Relaxed point defects in CaPd2In7 (I4/mmm)

Each is one defect in a periodic cell, named by the atoms that it adds and removes. Nearby atoms may have rearranged, and its site needn't be the most stable one. Unless it was free, the lattice is the bulk crystal's, which may come from another functional.

One Ca vacancy (Ca4In35Pd10), relaxed in r2SCAN:
49
Lattice="-4.6234 -9.2468 0 -9.2468 4.6234 0 2.3117 6.9351 -10.8395" pbc="T T T"
In -4.545 -0.088 -10.837
Ca -6.913 2.301 -10.837
In 0.084 4.705 -10.838
In -4.563 -2.313 -8.585
In -2.31 -0.073 -8.603
In -9.311 2.303 -8.591
In -6.938 9.311 -8.595
In -6.935 -0.008 -8.545
In -4.62 2.291 -8.53
In 0.003 2.311 -8.543
In -6.956 4.617 -8.537
In -2.29 4.625 -8.535
In -4.619 6.951 -8.533
Pd -6.921 -2.312 -7.062
Pd -6.952 2.304 -7.075
Pd -2.306 2.293 -7.076
Pd -6.932 6.951 -7.077
Pd -2.314 -2.314 -7.01
In -9.249 -2.31 -5.421
In -4.635 -2.311 -5.419
In -11.562 -0.012 -5.415
In -6.936 0.002 -5.417
In -2.322 0.011 -5.419
In -9.237 2.3 -5.421
In -4.622 2.31 -5.423
In 0.004 2.324 -5.424
In -6.923 4.623 -5.42
In -2.309 4.621 -5.419
Pd -4.627 -4.639 -3.762
Pd -9.252 0.018 -3.763
Pd -4.607 0.008 -3.765
Pd -9.244 4.626 -3.83
Pd -4.638 4.624 -3.778
In -6.939 -4.639 -2.307
In -9.268 -2.313 -2.305
In -4.602 -2.305 -2.302
In -11.561 0 -2.297
In -6.938 0.02 -2.31
In -4.624 2.319 -2.294
In -6.996 4.624 -2.254
In -4.62 -7 -2.244
In -2.247 0.009 -2.248
In -9.248 2.385 -2.237
Ca -4.616 -4.601 0
In -11.643 -2.394 -0.002
In -6.935 -2.312 0
Ca -9.254 -0.022 0
Ca -4.645 0.011 -0.003
In -7.014 2.399 -0.003
